Relaxed structures: Fm-3m ScSe(100) on F-43m TiNiSn(100)

5 cells of ScSe(100) on 4 of TiNiSn(100), with [031] along [01-1]; the film is strained by −3.4% and −3.4% in the plane and +1.0% along its normal. The learned potential PET-MAD placed the film on the substrate, for up to three pairs of terminations. DFT then relaxed up to 6 Å on each side of the interface, with the rest of the substrate held and the rest of the film rigid, and the same atoms of each slab alone.

The interface (32 Ni, 25 Sc, 25 Se, 32 Sn and 32 Ti atoms), relaxed in r2SCAN+rVV10:
146
Lattice="0 8.3341 0 -8.3341 0 0 0 0 50.4" pbc="T T F"
Ni -4.166 2.084 6.969
Ni -8.333 6.252 6.969
Sn -0.001 0.18 8.056
Sn -0.002 3.988 8.055
Sn -4.168 4.347 8.056
Sn -4.17 8.155 8.055
Ti -6.125 2.088 8.312
Ti -2.209 2.086 8.311
Ti -6.377 6.253 8.311
Ti -1.958 6.255 8.312
Ni -6.251 0 9.653
Ni -6.25 4.166 9.652
Ni -2.084 4.167 9.653
Ni -2.083 8.333 9.652
Ti 0 0.001 11.102
Ti -4.167 4.168 11.102
Ti 0 4.165 11.101
Ti -4.167 8.332 11.101
Sn -6.25 2.082 11.159
Sn -2.087 2.082 11.159
Sn -6.254 6.249 11.159
Sn -2.083 6.249 11.159
Ni -4.167 2.084 12.599
Ni 0 2.084 12.599
Ni -4.167 6.251 12.599
Ni 0 6.251 12.599
Sn -4.167 0 14.073
Sn 0 0 14.073
Ti -6.251 2.084 14.073
Ti -2.084 2.084 14.073
Sn -4.167 4.167 14.073
Sn 0 4.167 14.073
Ti -6.251 6.251 14.073
Ti -2.084 6.251 14.073
Ni -6.251 0 15.546
Ni -2.084 0 15.546
Ni -6.251 4.167 15.546
Ni -2.084 4.167 15.546
Ti -4.167 0 17.019
Ti 0 0 17.019
Sn -6.251 2.084 17.019
Sn -2.084 2.084 17.019
Ti -4.167 4.167 17.019
Ti 0 4.167 17.019
Sn -6.251 6.251 17.019
Sn -2.084 6.251 17.019
Ni -4.167 2.084 18.493
Ni 0 2.084 18.493
Ni -4.167 6.251 18.493
Ni 0 6.251 18.493
Sn -4.167 0 19.966
Sn 0 0 19.966
Ti -6.251 2.084 19.966
Ti -2.084 2.084 19.966
Sn -4.167 4.167 19.966
Sn 0 4.167 19.966
Ti -6.251 6.251 19.966
Ti -2.084 6.251 19.966
Ni -6.251 0 21.439
Ni -2.084 0 21.439
Ni -6.251 4.167 21.439
Ni -2.084 4.167 21.439
Ti -4.167 0 22.912
Ti 0 0 22.912
Sn -6.251 2.084 22.912
Sn -2.084 2.084 22.912
Ti -4.167 4.167 22.912
Ti 0 4.167 22.912
Sn -6.251 6.251 22.912
Sn -2.084 6.251 22.912
Ni -4.167 2.084 24.386
Ni 0 2.084 24.386
Ni -4.167 6.251 24.386
Ni 0 6.251 24.386
Sn -4.145 0.005 25.775
Sn -0.026 8.329 25.775
Ti -6.258 2.081 25.867
Ti -2.069 2.091 25.936
Sn -4.157 4.163 25.868
Sn -0.013 4.171 25.868
Ti -2.101 6.243 25.936
Ti -6.246 6.253 25.867
Ni -6.253 0 27.234
Ni -2.086 0 27.334
Ni -6.253 4.167 27.343
Ni -2.086 4.167 27.441
Ti -8.307 0.217 28.564
Ti -4.2 8.116 28.564
Sn -6 2.073 28.838
Ti -0.027 3.993 28.798
Ti -4.146 4.342 28.799
Sn -6.507 6.261 28.838
Sn -2.235 2.006 29.051
Sn -1.938 6.329 29.051
Ni -8.158 2.011 30.169
Ni -4.351 6.324 30.17
Sc -6.256 4.169 31.177
Sc -4.494 0.853 31.301
Sc -8.018 7.485 31.302
Sc -1.302 2.515 32.147
Sc -2.876 5.823 32.15
Se -7.025 1.616 32.258
Se -3.863 3.315 32.267
Se -0.315 5.023 32.268
Se -5.487 6.723 32.258
Se -2.089 0.002 32.352
Sc -2.091 0.003 35.033
Se -4.598 0.835 34.998
Sc -7.114 1.676 34.995
Se -1.266 2.51 34.975
Sc -3.763 3.341 34.995
Se -6.258 4.17 34.997
Sc -0.419 4.998 34.996
Se -2.916 5.83 34.976
Sc -5.402 6.664 34.994
Se -7.918 7.505 34.998
Se -2.091 0.004 37.765
Sc -4.591 0.837 37.765
Se -7.091 1.671 37.765
Sc -1.258 2.504 37.765
Se -3.758 3.338 37.765
Sc -6.258 4.171 37.765
Se -0.424 5.004 37.765
Sc -2.924 5.838 37.765
Se -5.425 6.671 37.765
Sc -7.925 7.505 37.765
Se -4.595 0.825 40.419
Se -1.261 2.492 40.419
Se -6.261 4.159 40.419
Se -2.928 5.826 40.419
Se -7.928 7.493 40.419
Sc -7.093 1.658 40.656
Sc -3.759 3.325 40.656
Sc -0.425 4.991 40.656
Sc -5.426 6.658 40.656
Sc -2.092 8.325 40.656
Sc -4.593 0.829 43.001
Sc -1.259 2.496 43.001
Sc -6.26 4.162 43.001
Sc -2.926 5.829 43.001
Sc -7.927 7.496 43.001
Se -7.094 1.661 43.462
Se -3.761 3.328 43.462
Se -0.427 4.995 43.462
Se -5.427 6.662 43.462
Se -2.094 8.328 43.462

The strained slab of Fm-3m ScSe(100) alone (25 Sc and 25 Se atoms), relaxed in r2SCAN+rVV10:
50
Lattice="0 8.3341 0 -8.3341 0 0 0 0 25.6" pbc="T T F"
Se -2.094 0.008 6.789
Se -7.095 1.674 6.79
Se -3.761 3.341 6.789
Se -0.428 5.008 6.789
Se -5.428 6.675 6.789
Sc -4.595 0.841 7.456
Sc -1.261 2.508 7.456
Sc -6.262 4.175 7.456
Sc -2.928 5.841 7.456
Sc -7.928 7.508 7.456
Sc -2.095 0.008 9.541
Sc -7.095 1.675 9.542
Sc -3.761 3.342 9.541
Sc -0.428 5.009 9.54
Sc -5.428 6.675 9.54
Se -4.595 0.842 10.117
Se -1.261 2.509 10.116
Se -6.261 4.176 10.117
Se -2.928 5.842 10.117
Se -7.928 7.509 10.117
Se -2.095 0.013 12.815
Sc -4.595 0.846 12.815
Se -7.095 1.68 12.815
Sc -1.262 2.513 12.815
Se -3.762 3.347 12.815
Sc -6.262 4.18 12.815
Se -0.428 5.013 12.815
Sc -2.928 5.847 12.815
Se -5.429 6.68 12.815
Sc -7.929 7.514 12.815
Se -4.599 0.834 15.469
Se -1.265 2.501 15.469
Se -6.265 4.168 15.469
Se -2.932 5.835 15.469
Se -7.932 7.502 15.469
Sc -2.096 0 15.706
Sc -7.097 1.667 15.706
Sc -3.763 3.334 15.706
Sc -0.429 5 15.706
Sc -5.43 6.667 15.706
Sc -4.597 0.838 18.052
Sc -1.263 2.505 18.052
Sc -6.264 4.172 18.052
Sc -2.93 5.838 18.052
Sc -7.931 7.505 18.052
Se -2.098 0.003 18.512
Se -7.098 1.67 18.512
Se -3.765 3.337 18.512
Se -0.431 5.004 18.512
Se -5.431 6.671 18.512
